Relaxed structures from a DFT study of cyclo[CH2CH2CH2CH2CH2CH2] adsorbed on Al-terminated RuAl(100)

They can include metastable forms and reference structures, such as a clean host or a free molecule. Learned potentials proposed many of the starting structures, and made any amorphous part.

A slab (Al48C6H12Ru36), relaxed in rev-vdW-DF2 with the first 48 atoms held:
102
Lattice="10.7907 0 0 -4.1503 9.9606 0 0 0 27.5" pbc="T T F"
Al 0 0 6
Al 4.15 0.83 6
Al 8.3 1.66 6
Al 1.66 2.49 6
Al 5.81 3.32 6
Al -0.83 4.15 6
Al 3.32 4.98 6
Al 7.471 5.81 6
Al 0.83 6.64 6
Al 4.98 7.471 6
Al -1.66 8.3 6
Al 2.49 9.131 6
Ru 2.075 0.415 7.496
Ru 6.225 1.245 7.496
Ru -0.415 2.075 7.496
Ru 3.735 2.905 7.496
Ru 7.886 3.735 7.496
Ru 1.245 4.565 7.496
Ru 5.395 5.395 7.496
Ru -1.245 6.225 7.496
Ru 2.905 7.056 7.496
Ru 7.055 7.886 7.496
Ru 0.415 8.716 7.496
Ru 4.565 9.546 7.496
Al 0 0 8.993
Al 4.15 0.83 8.993
Al 8.3 1.66 8.993
Al 1.66 2.49 8.993
Al 5.81 3.32 8.993
Al -0.83 4.15 8.993
Al 3.32 4.98 8.993
Al 7.471 5.81 8.993
Al 0.83 6.64 8.993
Al 4.98 7.471 8.993
Al -1.66 8.3 8.993
Al 2.49 9.131 8.993
Ru 2.075 0.415 10.489
Ru 6.225 1.245 10.489
Ru -0.415 2.075 10.489
Ru 3.735 2.905 10.489
Ru 7.886 3.735 10.489
Ru 1.245 4.565 10.489
Ru 5.395 5.395 10.489
Ru -1.245 6.225 10.489
Ru 2.905 7.056 10.489
Ru 7.055 7.886 10.489
Ru 0.415 8.716 10.489
Ru 4.565 9.546 10.489
Al 0.001 0 11.967
Al 4.15 0.831 11.969
Al 8.3 1.662 11.967
Al 1.66 2.491 11.969
Al 5.81 3.32 11.969
Al -0.83 4.151 11.969
Al 3.32 4.981 11.969
Al 7.471 5.81 11.969
Al 0.83 6.64 11.969
Al 4.981 7.469 11.967
Al -1.66 8.3 11.968
Al 2.489 9.13 11.966
Ru 2.075 0.415 13.533
Ru 6.225 1.245 13.533
Ru -0.415 2.076 13.533
Ru 3.734 2.906 13.535
Ru 7.886 3.735 13.536
Ru 1.245 4.565 13.535
Ru 5.396 5.395 13.535
Ru -1.245 6.225 13.533
Ru 2.905 7.056 13.535
Ru 7.057 7.885 13.534
Ru 0.414 8.715 13.531
Ru 4.566 9.546 13.523
Al 10.787 -0.001 14.792
Al 4.152 0.829 14.795
Al 8.301 1.656 14.79
Al 1.659 2.489 14.796
Al 5.811 3.318 14.797
Al -0.83 4.15 14.797
Al 3.32 4.982 14.797
Al 7.471 5.811 14.796
Al 0.83 6.642 14.796
Al 4.98 7.474 14.791
Al -1.659 8.301 14.796
Al 2.493 9.132 14.788
H 8.246 1.048 17.372
H 4.808 8.489 17.437
H 2.271 9.129 17.389
C 8.219 1.024 18.484
H 6.07 1.35 18.516
C 4.758 8.549 18.544
C 2.309 9.17 18.501
H 10.264 0.292 18.588
H 3.098 7.148 18.633
H 8.471 2.042 18.822
H 1.299 8.894 18.844
C 6.806 0.638 18.928
H 5.503 7.834 18.929
C 9.266 0.017 18.97
C 3.348 8.159 18.995
H 6.739 0.713 20.03
H 9.328 0.063 20.073
H 3.315 8.118 20.099

A slab (Al48C6H12Ru36), relaxed in rev-vdW-DF2 with the first 48 atoms held:
102
Lattice="10.7907 0 0 -4.1503 9.9606 0 0 0 27.5" pbc="T T F"
Al 0 0 6
Al 4.15 0.83 6
Al 8.3 1.66 6
Al 1.66 2.49 6
Al 5.81 3.32 6
Al -0.83 4.15 6
Al 3.32 4.98 6
Al 7.471 5.81 6
Al 0.83 6.64 6
Al 4.98 7.471 6
Al -1.66 8.3 6
Al 2.49 9.131 6
Ru 2.075 0.415 7.496
Ru 6.225 1.245 7.496
Ru -0.415 2.075 7.496
Ru 3.735 2.905 7.496
Ru 7.886 3.735 7.496
Ru 1.245 4.565 7.496
Ru 5.395 5.395 7.496
Ru -1.245 6.225 7.496
Ru 2.905 7.056 7.496
Ru 7.055 7.886 7.496
Ru 0.415 8.716 7.496
Ru 4.565 9.546 7.496
Al 0 0 8.993
Al 4.15 0.83 8.993
Al 8.3 1.66 8.993
Al 1.66 2.49 8.993
Al 5.81 3.32 8.993
Al -0.83 4.15 8.993
Al 3.32 4.98 8.993
Al 7.471 5.81 8.993
Al 0.83 6.64 8.993
Al 4.98 7.471 8.993
Al -1.66 8.3 8.993
Al 2.49 9.131 8.993
Ru 2.075 0.415 10.489
Ru 6.225 1.245 10.489
Ru -0.415 2.075 10.489
Ru 3.735 2.905 10.489
Ru 7.886 3.735 10.489
Ru 1.245 4.565 10.489
Ru 5.395 5.395 10.489
Ru -1.245 6.225 10.489
Ru 2.905 7.056 10.489
Ru 7.055 7.886 10.489
Ru 0.415 8.716 10.489
Ru 4.565 9.546 10.489
Al 0 -0.001 11.968
Al 4.149 0.83 11.965
Al 8.302 1.66 11.967
Al 1.66 2.491 11.968
Al 5.81 3.322 11.967
Al -0.83 4.151 11.968
Al 3.32 4.98 11.969
Al 7.47 5.811 11.969
Al 0.83 6.64 11.969
Al 4.981 7.47 11.969
Al -1.66 8.3 11.968
Al 2.491 9.129 11.966
Ru 2.074 0.415 13.53
Ru 6.226 1.245 13.521
Ru -0.415 2.076 13.532
Ru 3.735 2.905 13.534
Ru 7.886 3.736 13.532
Ru 1.244 4.566 13.535
Ru 5.396 5.395 13.535
Ru -1.245 6.225 13.533
Ru 2.906 7.055 13.534
Ru 7.056 7.885 13.534
Ru 0.415 8.715 13.531
Ru 4.566 9.545 13.534
Al 0.001 0.001 14.795
Al 4.153 0.83 14.784
Al 8.297 1.659 14.79
Al 1.66 2.488 14.795
Al 5.812 3.316 14.789
Al -0.831 4.15 14.796
Al 3.32 4.98 14.796
Al 7.471 5.809 14.797
Al 0.83 6.643 14.796
Al 4.98 7.471 14.796
Al -1.659 8.302 14.794
Al 2.489 9.134 14.787
H 4.018 0.592 17.296
H 2.324 9.638 17.269
H 6.038 2.255 17.41
C 4.063 0.538 18.408
H 0.476 8.399 18.353
C 2.279 9.613 18.381
H 7.963 1.184 18.542
C 6.01 2.144 18.514
H 3.908 2.696 18.602
H 3.028 0.345 18.735
H 2.94 8.789 18.695
C 0.833 9.342 18.801
C 6.941 0.995 18.911
C 4.565 1.879 18.945
H 6.372 3.097 18.932
H 0.794 9.206 19.898
H 7.008 0.945 20.014
H 4.509 1.869 20.049

A slab (Al48C6H12Ru36), relaxed in rev-vdW-DF2 with the first 48 atoms held:
102
Lattice="10.7907 0 0 -4.1503 9.9606 0 0 0 27.5" pbc="T T F"
Al 0 0 6
Al 4.15 0.83 6
Al 8.3 1.66 6
Al 1.66 2.49 6
Al 5.81 3.32 6
Al -0.83 4.15 6
Al 3.32 4.98 6
Al 7.471 5.81 6
Al 0.83 6.64 6
Al 4.98 7.471 6
Al -1.66 8.3 6
Al 2.49 9.131 6
Ru 2.075 0.415 7.496
Ru 6.225 1.245 7.496
Ru -0.415 2.075 7.496
Ru 3.735 2.905 7.496
Ru 7.886 3.735 7.496
Ru 1.245 4.565 7.496
Ru 5.395 5.395 7.496
Ru -1.245 6.225 7.496
Ru 2.905 7.056 7.496
Ru 7.055 7.886 7.496
Ru 0.415 8.716 7.496
Ru 4.565 9.546 7.496
Al 0 0 8.993
Al 4.15 0.83 8.993
Al 8.3 1.66 8.993
Al 1.66 2.49 8.993
Al 5.81 3.32 8.993
Al -0.83 4.15 8.993
Al 3.32 4.98 8.993
Al 7.471 5.81 8.993
Al 0.83 6.64 8.993
Al 4.98 7.471 8.993
Al -1.66 8.3 8.993
Al 2.49 9.131 8.993
Ru 2.075 0.415 10.489
Ru 6.225 1.245 10.489
Ru -0.415 2.075 10.489
Ru 3.735 2.905 10.489
Ru 7.886 3.735 10.489
Ru 1.245 4.565 10.489
Ru 5.395 5.395 10.489
Ru -1.245 6.225 10.489
Ru 2.905 7.056 10.489
Ru 7.055 7.886 10.489
Ru 0.415 8.716 10.489
Ru 4.565 9.546 10.489
Al -0.001 0 11.969
Al 4.15 0.831 11.969
Al 8.3 1.66 11.969
Al 1.66 2.49 11.969
Al 5.81 3.32 11.969
Al -0.83 4.149 11.968
Al 3.321 4.979 11.967
Al 7.469 5.81 11.968
Al 0.829 6.64 11.965
Al 4.981 7.471 11.967
Al -1.661 8.302 11.968
Al 2.49 9.132 11.966
Ru 2.073 0.416 13.533
Ru 6.225 1.245 13.535
Ru -0.416 2.075 13.535
Ru 3.735 2.905 13.535
Ru 7.885 3.735 13.533
Ru 1.244 4.565 13.534
Ru 5.397 5.395 13.534
Ru -1.247 6.225 13.528
Ru 2.905 7.056 13.522
Ru 7.055 7.886 13.533
Ru 0.414 8.716 13.531
Ru 4.565 9.546 13.534
Al 10.789 -0.001 14.796
Al 4.15 0.827 14.796
Al 8.299 1.66 14.797
Al 1.66 2.492 14.797
Al 5.81 3.32 14.796
Al -0.831 4.153 14.794
Al 3.319 4.984 14.789
Al 7.473 5.811 14.795
Al 0.831 6.642 14.783
Al 4.975 7.47 14.792
Al -1.659 8.3 14.793
Al 2.489 9.127 14.788
H 0.457 6.671 17.285
H 2.318 8.528 17.279
H 2.99 6.001 17.413
H 0.115 8.881 18.343
C 0.472 6.737 18.396
C 2.259 8.525 18.39
C 2.91 6.084 18.516
H 1.227 4.708 18.587
H 4.288 7.767 18.563
H -0.551 6.482 18.718
H 2.515 9.548 18.712
C 0.827 8.171 18.796
H 3.632 5.365 18.936
C 1.482 5.723 18.936
C 3.276 7.514 18.924
H 0.725 8.276 19.892
H 1.42 5.704 20.04
H 3.309 7.583 20.027

A slab (Al48C6H12Ru36), relaxed in rev-vdW-DF2 with the first 48 atoms held:
102
Lattice="10.7907 0 0 -4.1503 9.9606 0 0 0 27.5" pbc="T T F"
Al 0 0 6
Al 4.15 0.83 6
Al 8.3 1.66 6
Al 1.66 2.49 6
Al 5.81 3.32 6
Al -0.83 4.15 6
Al 3.32 4.98 6
Al 7.471 5.81 6
Al 0.83 6.64 6
Al 4.98 7.471 6
Al -1.66 8.3 6
Al 2.49 9.131 6
Ru 2.075 0.415 7.496
Ru 6.225 1.245 7.496
Ru -0.415 2.075 7.496
Ru 3.735 2.905 7.496
Ru 7.886 3.735 7.496
Ru 1.245 4.565 7.496
Ru 5.395 5.395 7.496
Ru -1.245 6.225 7.496
Ru 2.905 7.056 7.496
Ru 7.055 7.886 7.496
Ru 0.415 8.716 7.496
Ru 4.565 9.546 7.496
Al 0 0 8.993
Al 4.15 0.83 8.993
Al 8.3 1.66 8.993
Al 1.66 2.49 8.993
Al 5.81 3.32 8.993
Al -0.83 4.15 8.993
Al 3.32 4.98 8.993
Al 7.471 5.81 8.993
Al 0.83 6.64 8.993
Al 4.98 7.471 8.993
Al -1.66 8.3 8.993
Al 2.49 9.131 8.993
Ru 2.075 0.415 10.489
Ru 6.225 1.245 10.489
Ru -0.415 2.075 10.489
Ru 3.735 2.905 10.489
Ru 7.886 3.735 10.489
Ru 1.245 4.565 10.489
Ru 5.395 5.395 10.489
Ru -1.245 6.225 10.489
Ru 2.905 7.056 10.489
Ru 7.055 7.886 10.489
Ru 0.415 8.716 10.489
Ru 4.565 9.546 10.489
Al 4.151 0.83 11.969
Al 8.299 1.66 11.967
Al 1.661 2.49 11.967
Al 5.81 3.32 11.969
Al -0.83 4.151 11.967
Al 3.32 4.98 11.969
Al 7.47 5.809 11.968
Al 0.83 6.64 11.969
Al 4.98 7.47 11.968
Al -1.659 8.301 11.968
Al 2.49 9.131 11.969
Al -4.15 9.96 11.965
Ru 2.075 0.414 13.533
Ru 6.225 1.245 13.535
Ru -0.415 2.075 13.523
Ru 3.735 2.905 13.535
Ru 7.885 3.736 13.534
Ru 1.246 4.565 13.533
Ru 5.395 5.395 13.534
Ru -1.245 6.225 13.533
Ru 2.905 7.055 13.534
Ru 7.056 7.884 13.529
Ru 0.416 8.715 13.534
Ru 4.565 9.545 13.533
Al 0 0.001 14.785
Al 4.148 0.829 14.796
Al 8.304 1.661 14.79
Al 1.656 2.489 14.79
Al 5.81 3.32 14.796
Al -0.829 4.146 14.792
Al 3.32 4.98 14.797
Al 7.471 5.812 14.795
Al 0.83 6.639 14.796
Al 4.982 7.471 14.795
Al -1.661 8.301 14.794
Al 2.492 9.131 14.797
H 1.061 2.147 17.333
H 6.741 9.667 17.319
H 9.263 1.754 17.411
H 2.24 0.271 18.433
C 1.057 2.095 18.443
C -4.019 9.704 18.432
C 9.347 1.716 18.517
H -0.453 3.653 18.583
H 4.606 9.585 18.574
H 1.884 2.738 18.786
H 6.939 8.664 18.756
C 9.577 0.264 18.942
C 1.294 0.641 18.861
H 8.389 2.091 18.915
C -0.288 2.625 18.948
H 9.56 0.199 20.046
H 1.401 0.591 19.96
H -0.264 2.682 20.052

A slab (Al48C6H12Ru36), relaxed in rev-vdW-DF2 with the first 48 atoms held:
102
Lattice="10.7907 0 0 -4.1503 9.9606 0 0 0 27.5" pbc="T T F"
Al 0 0 6
Al 4.15 0.83 6
Al 8.3 1.66 6
Al 1.66 2.49 6
Al 5.81 3.32 6
Al -0.83 4.15 6
Al 3.32 4.98 6
Al 7.471 5.81 6
Al 0.83 6.64 6
Al 4.98 7.471 6
Al -1.66 8.3 6
Al 2.49 9.131 6
Ru 2.075 0.415 7.496
Ru 6.225 1.245 7.496
Ru -0.415 2.075 7.496
Ru 3.735 2.905 7.496
Ru 7.886 3.735 7.496
Ru 1.245 4.565 7.496
Ru 5.395 5.395 7.496
Ru -1.245 6.225 7.496
Ru 2.905 7.056 7.496
Ru 7.055 7.886 7.496
Ru 0.415 8.716 7.496
Ru 4.565 9.546 7.496
Al 0 0 8.993
Al 4.15 0.83 8.993
Al 8.3 1.66 8.993
Al 1.66 2.49 8.993
Al 5.81 3.32 8.993
Al -0.83 4.15 8.993
Al 3.32 4.98 8.993
Al 7.471 5.81 8.993
Al 0.83 6.64 8.993
Al 4.98 7.471 8.993
Al -1.66 8.3 8.993
Al 2.49 9.131 8.993
Ru 2.075 0.415 10.489
Ru 6.225 1.245 10.489
Ru -0.415 2.075 10.489
Ru 3.735 2.905 10.489
Ru 7.886 3.735 10.489
Ru 1.245 4.565 10.489
Ru 5.395 5.395 10.489
Ru -1.245 6.225 10.489
Ru 2.905 7.056 10.489
Ru 7.055 7.886 10.489
Ru 0.415 8.716 10.489
Ru 4.565 9.546 10.489
Al 0 0 11.969
Al 4.149 0.83 11.969
Al 8.301 1.66 11.968
Al 1.66 2.49 11.969
Al 5.811 3.321 11.968
Al -0.83 4.15 11.969
Al 3.321 4.979 11.967
Al 7.471 5.81 11.969
Al 0.829 6.64 11.967
Al 4.982 7.47 11.966
Al -1.66 8.301 11.969
Al 2.49 9.132 11.966
Ru 2.074 0.416 13.535
Ru 6.225 1.246 13.53
Ru -0.415 2.075 13.533
Ru 3.735 2.905 13.532
Ru 7.886 3.735 13.533
Ru 1.245 4.565 13.532
Ru 5.397 5.394 13.533
Ru -1.244 6.225 13.535
Ru 2.906 7.055 13.521
Ru 7.056 7.885 13.535
Ru 0.415 8.716 13.534
Ru 4.565 9.545 13.532
Al 10.788 -0.001 14.796
Al 4.152 0.83 14.795
Al 8.3 1.659 14.794
Al 1.66 2.491 14.796
Al 5.811 3.319 14.795
Al -0.829 4.15 14.797
Al 3.32 4.984 14.79
Al 7.47 5.81 14.796
Al 0.835 6.641 14.789
Al 4.977 7.47 14.788
Al -1.659 8.301 14.797
Al 2.491 9.129 14.785
H 4.274 7.335 17.326
H 2.607 9.355 17.304
H 1.691 6.904 17.375
C 4.243 7.378 18.437
C 2.634 9.326 18.417
H 4.802 9.479 18.446
C 1.747 6.961 18.482
H 0.536 8.768 18.531
H 3.288 5.428 18.556
H 6.617 0.406 18.742
H 5.225 7.02 18.788
H 0.949 6.306 18.869
C 3.123 6.455 18.924
C 1.51 8.412 18.909
C 4.012 8.831 18.861
H 3.152 6.401 20.029
H 1.46 8.464 20.013
H 4.085 8.905 19.962
